Relaxed structures from a DFT study of a neutral As atom on P's site in H-covered InP(001)-2×2

They can include metastable forms and reference structures, such as a clean host or a free molecule. Learned potentials proposed many of the starting structures, and made any amorphous part.

A slab (AsH16In56P63), relaxed in r2SCAN+rVV10 with the first 28 atoms held:
136
Lattice="11.7716 0 0 0 11.7716 0 0 0 35" pbc="T T F"
H 0.703 0.703 6
H 6.588 0.703 6
H 2.24 2.24 6
H 8.126 2.24 6
H 5.183 5.183 6
H 11.069 5.183 6
H 0.703 6.588 6
H 6.588 6.588 6
H 2.24 8.126 6
H 8.126 8.126 6
H 5.183 11.069 6
H 11.069 11.069 6
P 1.472 1.472 6.929
P 7.357 1.472 6.929
P 4.414 4.414 6.929
P 10.3 4.414 6.929
P 1.472 7.357 6.929
P 7.357 7.357 6.929
P 4.414 10.3 6.929
P 10.3 10.3 6.929
In 2.943 0 8.4
In 8.829 0 8.4
In 0 2.943 8.4
In 5.886 2.943 8.4
In 2.943 5.886 8.4
In 8.829 5.886 8.4
In 0 8.829 8.4
In 5.886 8.829 8.4
P 4.409 1.505 9.873
P 10.288 1.512 9.872
P 1.505 4.41 9.872
P 7.398 4.402 9.872
P 4.403 7.398 9.873
P 10.295 7.391 9.873
P 1.512 10.288 9.872
P 7.391 10.295 9.872
In 0.032 0.032 11.302
In 5.918 0.032 11.323
In 0.033 5.918 11.323
In 5.918 5.918 11.302
In 3.009 3.009 11.37
In 8.895 3.01 11.39
In 3.009 8.895 11.39
In 8.895 8.895 11.37
P 1.508 1.508 12.781
P 7.394 1.509 12.81
P 4.475 4.475 12.825
P 1.509 7.394 12.81
P 7.394 7.394 12.781
P 10.361 10.361 12.824
P 10.361 4.475 12.854
P 4.475 10.361 12.854
In 8.877 0.046 14.289
In 2.971 0.067 14.288
In 0.065 2.97 14.289
In 5.93 2.99 14.289
In 2.992 5.932 14.289
In 8.857 5.953 14.289
In 0.045 8.876 14.289
In 5.951 8.855 14.289
P 4.44 1.539 15.762
P 10.363 1.502 15.762
P 1.54 4.44 15.759
P 7.389 4.477 15.758
P 4.477 7.389 15.762
P 10.326 7.426 15.762
P 7.426 10.325 15.759
P 1.502 10.363 15.758
In 5.931 0.042 17.179
In 8.878 2.994 17.186
In 0.047 5.929 17.179
In 2.991 8.881 17.187
In 0.046 0.043 17.277
In 2.991 2.994 17.284
In 5.932 5.929 17.275
In 8.877 8.88 17.284
P 7.403 1.517 18.632
P 10.348 4.463 18.639
P 1.518 7.404 18.634
P 4.462 10.348 18.641
P 1.517 1.517 18.766
P 4.464 4.463 18.771
P 7.403 7.402 18.765
P 10.349 10.349 18.773
In 3.04 0.011 20.176
In 8.835 0.099 20.174
In 5.974 2.939 20.173
In 11.77 3.029 20.174
In 8.925 5.895 20.174
In 2.954 5.987 20.174
In 0.087 8.824 20.175
In 5.882 8.91 20.174
P 7.481 4.385 21.633
P 1.446 4.539 21.628
P 1.597 10.269 21.632
P 7.327 10.421 21.628
P 4.537 1.447 21.658
P 10.269 1.597 21.657
P 10.419 7.33 21.658
P 4.39 7.476 21.665
In 0.055 0.039 22.907
In 2.985 3.007 22.917
In 5.946 5.919 22.926
In 8.859 8.882 22.917
In 5.944 0.029 23.295
In 8.861 3.006 23.304
In 0.065 5.921 23.295
In 2.979 8.888 23.304
P 1.518 1.52 24.302
P 4.463 4.462 24.327
P 7.404 7.402 24.326
P 10.345 10.349 24.303
P 7.404 1.509 24.855
P 10.357 4.462 24.855
P 1.517 7.403 24.858
P 4.463 10.349 24.859
In 2.91 0.298 26.033
In 0.121 2.732 26.038
In 5.649 3.009 26.04
In 8.858 6.218 26.04
In 11.569 8.957 26.033
In 9.134 11.746 26.039
In 3.246 5.872 26.057
In 5.995 8.619 26.057
P 2.269 3.706 27.211
P 8.16 9.598 27.211
P 0.763 11.103 27.204
As 6.677 5.189 27.27
P 10.975 0.891 27.568
P 3.81 2.128 27.581
P 5.024 6.841 27.616
P 9.738 8.056 27.58
H 1.928 4.032 28.546
H 7.834 9.938 28.546
H 1.1 10.766 28.536
H 6.991 4.874 28.714

A slab (AsH16In56P63), relaxed in r2SCAN+rVV10 with the first 28 atoms held:
136
Lattice="11.7716 0 0 0 11.7716 0 0 0 35" pbc="T T F"
H 0.703 0.703 6
H 6.588 0.703 6
H 2.24 2.24 6
H 8.126 2.24 6
H 5.183 5.183 6
H 11.069 5.183 6
H 0.703 6.588 6
H 6.588 6.588 6
H 2.24 8.126 6
H 8.126 8.126 6
H 5.183 11.069 6
H 11.069 11.069 6
P 1.472 1.472 6.929
P 7.357 1.472 6.929
P 4.414 4.414 6.929
P 10.3 4.414 6.929
P 1.472 7.357 6.929
P 7.357 7.357 6.929
P 4.414 10.3 6.929
P 10.3 10.3 6.929
In 2.943 0 8.4
In 8.829 0 8.4
In 0 2.943 8.4
In 5.886 2.943 8.4
In 2.943 5.886 8.4
In 8.829 5.886 8.4
In 0 8.829 8.4
In 5.886 8.829 8.4
P 4.41 1.505 9.873
P 10.288 1.512 9.872
P 1.505 4.409 9.872
P 7.398 4.402 9.872
P 4.403 7.398 9.872
P 10.295 7.391 9.873
P 1.512 10.288 9.872
P 7.391 10.295 9.872
In 0.032 0.032 11.302
In 5.918 0.032 11.323
In 0.032 5.918 11.323
In 5.918 5.918 11.302
In 3.009 3.009 11.37
In 8.895 3.009 11.39
In 3.009 8.895 11.39
In 8.895 8.895 11.37
P 1.508 1.508 12.781
P 7.395 1.508 12.811
P 4.475 4.476 12.825
P 1.509 7.394 12.811
P 7.394 7.394 12.781
P 10.361 10.361 12.824
P 10.361 4.475 12.854
P 4.475 10.361 12.854
In 8.878 0.046 14.289
In 2.971 0.067 14.288
In 0.065 2.969 14.289
In 5.931 2.99 14.289
In 2.991 5.932 14.289
In 8.857 5.952 14.288
In 0.045 8.876 14.289
In 5.951 8.855 14.289
P 4.44 1.539 15.762
P 10.363 1.502 15.762
P 1.54 4.439 15.759
P 7.389 4.477 15.759
P 4.476 7.389 15.762
P 10.326 7.425 15.762
P 7.426 10.325 15.759
P 1.502 10.363 15.759
In 5.932 0.043 17.178
In 8.878 2.994 17.187
In 0.046 5.929 17.178
In 2.991 8.881 17.187
In 0.046 0.043 17.277
In 2.992 2.994 17.284
In 5.932 5.929 17.275
In 8.877 8.88 17.284
P 7.403 1.517 18.633
P 10.349 4.463 18.64
P 1.517 7.403 18.633
P 4.463 10.349 18.64
P 1.518 1.517 18.767
P 4.464 4.463 18.772
P 7.403 7.403 18.765
P 10.349 10.348 18.773
In 3.041 0.011 20.176
In 8.835 0.098 20.174
In 5.975 2.94 20.174
In -0.001 3.028 20.175
In 8.924 5.894 20.174
In 2.951 5.986 20.173
In 0.086 8.823 20.175
In 5.883 8.912 20.173
P 7.48 4.386 21.635
P 1.446 4.538 21.631
P 1.599 10.267 21.631
P 7.328 10.42 21.631
P 4.537 1.448 21.658
P 10.271 1.595 21.656
P 10.418 7.329 21.658
P 4.387 7.479 21.66
In 0.058 0.036 22.906
In 2.986 3.007 22.919
In 5.941 5.924 22.919
In 8.86 8.88 22.919
In 5.946 0.034 23.296
In 8.863 3.003 23.302
In 0.06 5.919 23.296
In 2.979 8.887 23.305
P 1.519 1.517 24.302
P 4.464 4.467 24.326
P 7.399 7.402 24.325
P 10.348 10.347 24.304
P 7.406 1.513 24.856
P 10.353 4.46 24.856
P 1.514 7.403 24.857
P 4.464 10.352 24.858
In 2.919 0.305 26.036
In 0.116 2.726 26.035
In 5.678 3.047 26.044
In 8.819 6.188 26.044
In 11.561 8.947 26.036
In 9.14 11.751 26.036
In 3.231 5.858 26.054
In 6.008 8.635 26.053
P 2.262 3.698 27.206
P 6.717 5.148 27.224
P 8.168 9.604 27.206
P 0.767 11.099 27.204
P 10.979 0.887 27.57
P 3.827 2.144 27.573
P 9.722 8.039 27.572
As 5.079 6.787 27.715
H 1.926 4.03 28.54
H 7.076 4.79 28.546
H 7.836 9.94 28.54
H 1.102 10.764 28.538

A slab (AsH16In56P63), relaxed in r2SCAN+rVV10 with the first 28 atoms held:
136
Lattice="11.7716 0 0 0 11.7716 0 0 0 35" pbc="T T F"
H 0.703 0.703 6
H 6.588 0.703 6
H 2.24 2.24 6
H 8.126 2.24 6
H 5.183 5.183 6
H 11.069 5.183 6
H 0.703 6.588 6
H 6.588 6.588 6
H 2.24 8.126 6
H 8.126 8.126 6
H 5.183 11.069 6
H 11.069 11.069 6
P 1.472 1.472 6.929
P 7.357 1.472 6.929
P 4.414 4.414 6.929
P 10.3 4.414 6.929
P 1.472 7.357 6.929
P 7.357 7.357 6.929
P 4.414 10.3 6.929
P 10.3 10.3 6.929
In 2.943 0 8.4
In 8.829 0 8.4
In 0 2.943 8.4
In 5.886 2.943 8.4
In 2.943 5.886 8.4
In 8.829 5.886 8.4
In 0 8.829 8.4
In 5.886 8.829 8.4
P 4.41 1.505 9.873
P 10.288 1.512 9.873
P 1.505 4.41 9.872
P 7.398 4.402 9.872
P 4.402 7.398 9.872
P 10.296 7.391 9.873
P 1.512 10.288 9.872
P 7.391 10.295 9.872
In 0.032 0.032 11.301
In 5.918 0.032 11.324
In 0.032 5.918 11.324
In 5.919 5.918 11.301
In 3.008 3.008 11.369
In 8.895 3.01 11.391
In 3.009 8.895 11.391
In 8.895 8.895 11.37
P 1.508 1.508 12.781
P 7.394 1.509 12.812
P 4.475 4.475 12.821
P 1.509 7.394 12.812
P 7.394 7.394 12.781
P 10.361 10.361 12.823
P 10.361 4.475 12.855
P 4.475 10.361 12.855
In 8.878 0.045 14.288
In 2.97 0.066 14.29
In 0.065 2.969 14.29
In 5.929 2.992 14.288
In 2.993 5.93 14.288
In 8.856 5.953 14.29
In 0.044 8.877 14.288
In 5.952 8.855 14.29
P 4.438 1.542 15.761
P 10.363 1.501 15.763
P 1.543 4.438 15.758
P 7.385 4.479 15.758
P 4.479 7.385 15.762
P 10.325 7.427 15.762
P 7.427 10.325 15.759
P 1.501 10.363 15.759
In 5.933 0.047 17.175
In 8.873 2.993 17.183
In 0.05 5.93 17.174
In 2.99 8.876 17.183
In 0.045 0.042 17.28
In 2.99 2.993 17.288
In 5.933 5.93 17.281
In 8.878 8.881 17.287
P 7.402 1.518 18.635
P 10.349 4.463 18.628
P 1.518 7.402 18.635
P 4.463 10.349 18.628
P 1.516 1.516 18.771
P 4.463 4.463 18.777
P 7.405 7.405 18.771
P 10.349 10.348 18.779
In 8.834 0.101 20.179
In 5.973 2.939 20.178
In 11.757 3.028 20.17
In 8.938 5.895 20.17
In 2.95 5.984 20.178
In 0.089 8.822 20.179
In 5.884 8.926 20.169
In 3.039 11.769 20.169
P 7.497 4.382 21.626
P 1.427 4.54 21.626
P 1.597 10.266 21.639
P 7.327 10.427 21.639
P 4.539 1.428 21.651
P 10.268 1.595 21.665
P 10.426 7.328 21.665
P 4.384 7.495 21.651
In 0.051 0.031 22.916
In 2.942 2.959 22.878
In 5.981 5.963 22.877
In 8.872 8.891 22.917
In 5.945 0.035 23.316
In 8.861 3.004 23.316
In 0.062 5.918 23.316
In 2.978 8.887 23.316
P 1.508 1.505 24.32
As 4.462 4.462 24.307
P 7.415 7.417 24.32
P 10.347 10.347 24.317
P 7.408 1.515 24.881
P 10.347 4.461 24.875
P 1.515 7.408 24.881
P 4.462 10.347 24.875
In 2.919 0.305 26.055
In 0.12 2.732 26.053
In 5.691 3.038 26.104
In 3.233 5.885 26.105
In 8.803 6.191 26.053
In 6.004 8.617 26.055
In 11.557 8.948 26.051
In 9.138 11.746 26.051
P 2.265 3.706 27.242
P 6.658 5.217 27.242
P 8.158 9.596 27.219
P 0.765 11.098 27.219
P 10.978 0.888 27.584
P 3.819 2.136 27.61
P 5.104 6.786 27.61
P 9.716 8.035 27.584
H 1.909 4.008 28.579
H 7.014 4.915 28.579
H 7.824 9.931 28.553
H 1.099 10.763 28.553

A slab (AsH16In56P63), relaxed in r2SCAN+rVV10 with the first 28 atoms held:
136
Lattice="11.7716 0 0 0 11.7716 0 0 0 35" pbc="T T F"
H 0.703 0.703 6
H 6.588 0.703 6
H 2.24 2.24 6
H 8.126 2.24 6
H 5.183 5.183 6
H 11.069 5.183 6
H 0.703 6.588 6
H 6.588 6.588 6
H 2.24 8.126 6
H 8.126 8.126 6
H 5.183 11.069 6
H 11.069 11.069 6
P 1.472 1.472 6.929
P 7.357 1.472 6.929
P 4.414 4.414 6.929
P 10.3 4.414 6.929
P 1.472 7.357 6.929
P 7.357 7.357 6.929
P 4.414 10.3 6.929
P 10.3 10.3 6.929
In 2.943 0 8.4
In 8.829 0 8.4
In 0 2.943 8.4
In 5.886 2.943 8.4
In 2.943 5.886 8.4
In 8.829 5.886 8.4
In 0 8.829 8.4
In 5.886 8.829 8.4
P 4.409 1.505 9.873
P 10.289 1.512 9.872
P 1.505 4.409 9.872
P 7.398 4.403 9.872
P 4.403 7.398 9.872
P 10.295 7.391 9.873
P 1.512 10.288 9.872
P 7.391 10.295 9.872
In 0.032 0.032 11.302
In 5.918 0.032 11.322
In 0.032 5.918 11.323
In 5.918 5.918 11.302
In 3.009 3.009 11.371
In 8.895 3.01 11.389
In 3.009 8.895 11.389
In 8.895 8.895 11.371
P 1.508 1.508 12.782
P 7.394 1.509 12.809
P 4.475 4.475 12.825
P 1.509 7.394 12.81
P 7.394 7.394 12.781
P 10.361 10.361 12.825
P 10.361 4.475 12.854
P 4.475 10.361 12.854
In 8.876 0.047 14.288
In 2.971 0.066 14.289
In 0.065 2.97 14.289
In 5.931 2.989 14.288
In 2.991 5.932 14.289
In 8.857 5.952 14.289
In 0.045 8.876 14.289
In 5.951 8.855 14.289
P 4.441 1.539 15.761
P 10.361 1.503 15.762
P 1.54 4.44 15.759
P 7.388 4.476 15.759
P 4.476 7.388 15.762
P 10.326 7.425 15.762
P 7.425 10.327 15.758
P 1.502 10.362 15.759
In 5.931 0.042 17.181
In 8.878 2.994 17.189
In 0.046 5.929 17.18
In 2.991 8.879 17.188
In 0.044 0.042 17.275
In 2.994 2.995 17.282
In 5.931 5.927 17.275
In 8.878 8.882 17.282
P 7.403 1.517 18.635
P 10.349 4.464 18.642
P 1.517 7.403 18.636
P 4.462 10.348 18.642
P 1.517 1.517 18.759
P 4.462 4.463 18.774
P 7.403 7.403 18.759
P 10.349 10.348 18.774
In 3.033 0.01 20.171
In 8.835 0.098 20.176
In 5.973 2.938 20.176
In 0.004 3.027 20.171
In 8.924 5.901 20.172
In 2.95 5.985 20.178
In 0.087 8.824 20.178
In 5.884 8.907 20.172
P 7.479 4.394 21.628
P 1.443 4.536 21.636
P 1.594 10.271 21.636
P 7.331 10.414 21.629
P 4.527 1.446 21.654
P 10.281 1.591 21.653
P 10.422 7.329 21.663
P 4.387 7.479 21.663
In 0.056 0.035 22.925
In 2.981 3.001 22.925
In 5.939 5.922 22.925
In 8.869 8.886 22.925
In 5.917 0.007 23.281
In 8.891 3.03 23.281
In 0.063 5.92 23.306
In 2.974 8.888 23.306
P 1.518 1.518 24.319
P 4.453 4.47 24.327
P 7.404 7.404 24.319
P 10.356 10.339 24.327
As 7.404 1.518 24.897
P 10.355 4.465 24.869
P 1.518 7.404 24.861
P 4.453 10.343 24.869
In 8.801 6.183 26.049
In 6.008 8.625 26.049
In 2.926 0.313 26.052
In 0.111 2.723 26.052
In 5.635 3.098 26.103
In 3.238 5.876 26.053
In 11.57 8.932 26.053
In 9.174 11.71 26.103
P 2.244 3.729 27.221
P 6.637 5.243 27.239
P 8.172 9.565 27.239
P 0.793 11.079 27.221
P 11.016 0.872 27.609
P 3.792 2.164 27.609
P 5.074 6.802 27.587
P 9.735 8.006 27.587
H 1.895 4.066 28.551
H 6.973 4.921 28.576
H 7.836 9.886 28.576
H 1.142 10.742 28.551

A slab (AsH16In56P63), relaxed in r2SCAN+rVV10 with the first 28 atoms held:
136
Lattice="11.7716 0 0 0 11.7716 0 0 0 35" pbc="T T F"
H 0.703 0.703 6
H 6.588 0.703 6
H 2.24 2.24 6
H 8.126 2.24 6
H 5.183 5.183 6
H 11.069 5.183 6
H 0.703 6.588 6
H 6.588 6.588 6
H 2.24 8.126 6
H 8.126 8.126 6
H 5.183 11.069 6
H 11.069 11.069 6
P 1.472 1.472 6.929
P 7.357 1.472 6.929
P 4.414 4.414 6.929
P 10.3 4.414 6.929
P 1.472 7.357 6.929
P 7.357 7.357 6.929
P 4.414 10.3 6.929
P 10.3 10.3 6.929
In 2.943 0 8.4
In 8.829 0 8.4
In 0 2.943 8.4
In 5.886 2.943 8.4
In 2.943 5.886 8.4
In 8.829 5.886 8.4
In 0 8.829 8.4
In 5.886 8.829 8.4
P 4.409 1.505 9.873
P 10.288 1.512 9.873
P 1.505 4.41 9.873
P 7.398 4.402 9.871
P 4.403 7.398 9.873
P 10.295 7.391 9.873
P 1.512 10.288 9.872
P 7.391 10.295 9.873
In 0.032 0.031 11.301
In 5.918 0.032 11.324
In 0.032 5.918 11.324
In 5.919 5.916 11.3
In 3.009 3.009 11.371
In 8.894 3.01 11.389
In 3.009 8.895 11.389
In 8.895 8.895 11.371
P 1.507 1.507 12.781
P 7.393 1.51 12.811
P 4.477 4.474 12.823
P 1.509 7.395 12.811
P 7.394 7.391 12.78
P 10.362 10.361 12.825
P 10.359 4.476 12.854
P 4.474 10.36 12.854
In 8.878 0.049 14.287
In 2.969 0.065 14.29
In 0.061 2.968 14.286
In 5.93 2.99 14.292
In 2.995 5.933 14.286
In 8.857 5.953 14.291
In 0.045 8.877 14.291
In 5.95 8.851 14.286
P 1.54 4.439 15.749
P 7.425 10.324 15.749
P 4.438 1.538 15.764
P 10.362 1.502 15.765
P 7.387 4.477 15.762
P 4.477 7.387 15.765
P 10.326 7.426 15.764
P 1.502 10.363 15.763
In 5.93 0.034 17.173
In 8.876 2.995 17.191
In 0.054 5.929 17.173
In 2.992 8.879 17.191
In 0.045 0.044 17.282
In 2.982 2.993 17.28
In 5.932 5.928 17.281
In 8.877 8.888 17.28
P 7.404 1.503 18.627
P 10.362 4.461 18.633
P 1.516 7.403 18.638
P 4.462 10.349 18.645
P 1.516 1.517 18.773
P 4.45 4.463 18.768
P 7.402 7.415 18.762
P 10.348 10.35 18.779
In 5.938 2.902 20.148
In 8.96 5.93 20.148
In 3.033 0.003 20.182
In 8.834 0.099 20.185
In 11.768 3.028 20.185
In 2.945 5.984 20.183
In 0.093 8.829 20.182
In 5.884 8.917 20.183
As 7.488 4.377 21.643
P 1.441 4.537 21.644
P 1.595 10.269 21.646
P 7.328 10.424 21.644
P 4.526 1.43 21.672
P 10.279 1.586 21.672
P 10.435 7.339 21.672
P 4.37 7.495 21.664
In 0.06 0.032 22.93
In 2.979 2.997 22.927
In 8.868 8.886 22.927
In 5.907 5.956 22.952
In 5.948 0.031 23.319
In 0.062 5.916 23.319
In 2.972 8.893 23.322
In 8.897 2.968 23.362
P 1.518 1.519 24.329
P 4.449 4.461 24.335
P 7.404 7.415 24.334
P 10.346 10.347 24.329
P 7.404 1.502 24.897
P 10.363 4.46 24.897
P 1.518 7.402 24.88
P 4.463 10.346 24.881
In 2.922 0.305 26.059
In 0.128 2.728 26.074
In 5.676 3.061 26.059
In 3.241 5.858 26.071
In 8.804 6.189 26.059
In 6.006 8.623 26.07
In 11.56 8.943 26.059
In 9.136 11.737 26.075
P 2.277 3.703 27.243
P 6.651 5.214 27.226
P 8.162 9.588 27.243
P 0.772 11.093 27.226
P 10.984 0.88 27.599
P 3.838 2.143 27.595
P 5.091 6.773 27.593
P 9.722 8.026 27.595
H 1.943 4.027 28.58
H 6.986 4.878 28.559
H 7.837 9.921 28.58
H 1.109 10.756 28.559

A slab (AsH16In56P63), relaxed in r2SCAN+rVV10 with the first 28 atoms held:
136
Lattice="11.7716 0 0 0 11.7716 0 0 0 35" pbc="T T F"
H 0.703 0.703 6
H 6.588 0.703 6
H 2.24 2.24 6
H 8.126 2.24 6
H 5.183 5.183 6
H 11.069 5.183 6
H 0.703 6.588 6
H 6.588 6.588 6
H 2.24 8.126 6
H 8.126 8.126 6
H 5.183 11.069 6
H 11.069 11.069 6
P 1.472 1.472 6.929
P 7.357 1.472 6.929
P 4.414 4.414 6.929
P 10.3 4.414 6.929
P 1.472 7.357 6.929
P 7.357 7.357 6.929
P 4.414 10.3 6.929
P 10.3 10.3 6.929
In 2.943 0 8.4
In 8.829 0 8.4
In 0 2.943 8.4
In 5.886 2.943 8.4
In 2.943 5.886 8.4
In 8.829 5.886 8.4
In 0 8.829 8.4
In 5.886 8.829 8.4
P 4.41 1.505 9.873
P 10.288 1.512 9.872
P 1.505 4.409 9.873
P 7.398 4.402 9.872
P 4.402 7.398 9.871
P 10.296 7.391 9.873
P 1.512 10.288 9.872
P 7.391 10.295 9.873
In 0.032 0.032 11.301
In 5.919 0.032 11.324
In 0.032 5.917 11.324
In 5.917 5.918 11.3
In 3.009 3.009 11.371
In 8.895 3.009 11.389
In 3.01 8.894 11.389
In 8.895 8.895 11.371
P 1.507 1.507 12.781
P 7.395 1.509 12.811
P 4.474 4.477 12.823
P 1.51 7.393 12.811
P 7.392 7.394 12.78
P 10.361 10.362 12.825
P 10.361 4.474 12.854
P 4.476 10.359 12.854
In 8.878 0.046 14.291
In 2.969 0.063 14.287
In 0.064 2.968 14.29
In 5.932 2.994 14.287
In 2.991 5.931 14.292
In 8.853 5.951 14.286
In 0.048 8.877 14.287
In 5.952 8.855 14.291
P 4.439 1.54 15.753
P 10.363 1.501 15.766
P 1.539 4.438 15.761
P 7.388 4.477 15.762
P 4.477 7.387 15.765
P 10.324 7.425 15.753
P 7.427 10.326 15.761
P 1.503 10.362 15.762
In 5.932 0.051 17.173
In 8.877 2.994 17.191
In 0.037 5.928 17.173
In 2.992 8.878 17.19
In 0.047 0.042 17.282
In 2.99 2.985 17.28
In 5.931 5.929 17.281
In 8.886 8.88 17.28
P 7.404 1.516 18.638
P 10.349 4.461 18.644
P 1.503 7.404 18.627
P 4.461 10.361 18.633
P 1.517 1.515 18.773
P 4.463 4.45 18.768
P 7.415 7.402 18.762
P 10.35 10.348 18.779
In 2.914 5.95 20.149
In 5.918 8.948 20.149
In 3.039 0.007 20.185
In 8.841 0.104 20.182
In 5.973 2.934 20.182
In 11.764 3.022 20.182
In 8.928 5.894 20.182
In 0.089 8.823 20.184
P 7.496 4.368 21.638
P 1.43 4.527 21.647
P 1.587 10.278 21.647
P 7.338 10.435 21.647
P 4.536 1.441 21.669
P 10.271 1.594 21.672
P 10.424 7.328 21.669
As 4.378 7.487 21.673
In 0.051 0.042 22.93
In 2.98 2.996 22.926
In 8.869 8.885 22.926
In 5.976 5.887 22.952
In 5.943 0.035 23.318
In 8.867 2.998 23.322
In 0.058 5.921 23.318
In 2.939 8.926 23.363
P 1.52 1.517 24.329
P 4.461 4.449 24.334
P 7.416 7.403 24.333
P 10.347 10.345 24.33
P 7.401 1.518 24.88
P 10.346 4.464 24.881
P 1.502 7.404 24.896
P 4.461 10.362 24.897
In 2.917 0.316 26.075
In 0.117 2.733 26.058
In 5.669 3.054 26.071
In 3.249 5.862 26.057
In 8.811 6.196 26.071
In 6.002 8.615 26.056
In 11.549 8.948 26.075
In 9.131 11.747 26.059
P 2.266 3.715 27.23
P 6.653 5.212 27.226
P 8.149 9.599 27.229
P 0.762 11.103 27.232
P 10.972 0.892 27.59
P 3.823 2.156 27.61
P 5.092 6.772 27.588
P 9.708 8.042 27.609
H 1.928 4.057 28.561
H 6.983 4.882 28.563
H 7.808 9.936 28.561
H 1.092 10.773 28.568

A slab (AsH16In56P63), relaxed in r2SCAN+rVV10 with the first 28 atoms held:
136
Lattice="11.7716 0 0 0 11.7716 0 0 0 35" pbc="T T F"
H 0.703 0.703 6
H 6.588 0.703 6
H 2.24 2.24 6
H 8.126 2.24 6
H 5.183 5.183 6
H 11.069 5.183 6
H 0.703 6.588 6
H 6.588 6.588 6
H 2.24 8.126 6
H 8.126 8.126 6
H 5.183 11.069 6
H 11.069 11.069 6
P 1.472 1.472 6.929
P 7.357 1.472 6.929
P 4.414 4.414 6.929
P 10.3 4.414 6.929
P 1.472 7.357 6.929
P 7.357 7.357 6.929
P 4.414 10.3 6.929
P 10.3 10.3 6.929
In 2.943 0 8.4
In 8.829 0 8.4
In 0 2.943 8.4
In 5.886 2.943 8.4
In 2.943 5.886 8.4
In 8.829 5.886 8.4
In 0 8.829 8.4
In 5.886 8.829 8.4
P 4.409 1.506 9.872
P 10.288 1.511 9.873
P 1.507 4.409 9.872
P 7.396 4.403 9.872
P 4.403 7.396 9.872
P 10.296 7.391 9.873
P 1.512 10.288 9.872
P 7.392 10.295 9.873
In 0.031 0.031 11.303
In 5.919 0.035 11.321
In 0.035 5.919 11.321
In 5.918 5.918 11.305
In 3.008 3.008 11.372
In 8.892 3.008 11.388
In 3.008 8.892 11.388
In 8.896 8.896 11.371
P 1.507 1.507 12.783
P 7.394 1.509 12.813
P 4.475 4.475 12.827
P 10.361 4.475 12.846
P 1.509 7.394 12.813
P 7.395 7.395 12.783
P 4.475 10.361 12.846
P 10.361 10.361 12.828
In 8.877 0.046 14.293
In 2.97 0.058 14.285
In 0.057 2.969 14.284
In 5.93 2.991 14.293
In 2.992 5.931 14.293
In 8.864 5.952 14.284
In 0.045 8.875 14.293
In 5.951 8.863 14.285
P 4.44 1.527 15.757
P 10.362 1.502 15.768
P 1.528 4.44 15.754
P 7.4 4.476 15.754
P 4.476 7.399 15.757
P 10.326 7.425 15.767
P 7.425 10.325 15.764
P 1.502 10.362 15.764
In 5.931 0.041 17.188
In 8.878 2.994 17.196
In 0.044 5.928 17.188
In 2.991 8.881 17.196
In 0.041 0.038 17.284
In 2.958 2.96 17.261
In 5.964 5.961 17.254
In 8.882 8.884 17.291
P 7.415 1.505 18.643
P 1.505 7.414 18.643
P 10.348 4.462 18.651
P 4.463 10.348 18.651
P 1.506 1.506 18.781
As 4.462 4.462 18.794
P 7.414 7.414 18.78
P 10.348 10.348 18.784
In 3.039 0.006 20.189
In 8.841 0.092 20.192
In 6.012 2.899 20.226
In 11.767 3.028 20.189
In 8.927 5.894 20.189
In 2.91 6.023 20.226
In 0.081 8.829 20.191
In 5.883 8.916 20.189
P 4.536 1.427 21.688
P 10.271 1.594 21.677
P 7.495 4.384 21.662
P 1.428 4.537 21.663
P 10.423 7.327 21.677
P 4.386 7.495 21.688
P 1.595 10.269 21.651
P 7.327 10.423 21.652
In 0.056 0.038 22.932
In 2.982 2.999 22.93
In 5.94 5.922 22.929
In 8.866 8.883 22.932
In 5.946 0.024 23.333
In 8.872 3.003 23.332
In 0.051 5.918 23.333
In 2.976 8.898 23.333
P 1.519 1.519 24.33
P 4.461 4.461 24.328
P 7.403 7.402 24.33
P 10.347 10.347 24.329
P 7.405 1.516 24.883
P 10.347 4.461 24.896
P 1.517 7.405 24.883
P 4.461 10.346 24.896
In 2.918 0.308 26.066
In 0.12 2.729 26.067
In 5.675 3.06 26.06
In 3.247 5.862 26.06
In 8.802 6.192 26.067
In 6.004 8.613 26.066
In 11.559 8.947 26.063
In 9.135 11.746 26.063
P 2.272 3.71 27.23
P 6.65 5.211 27.23
P 8.156 9.595 27.23
P 0.766 11.098 27.23
P 10.978 0.886 27.596
P 3.832 2.151 27.596
P 5.09 6.77 27.596
P 9.716 8.036 27.595
H 1.94 4.047 28.564
H 6.982 4.874 28.564
H 7.823 9.929 28.564
H 1.099 10.763 28.564
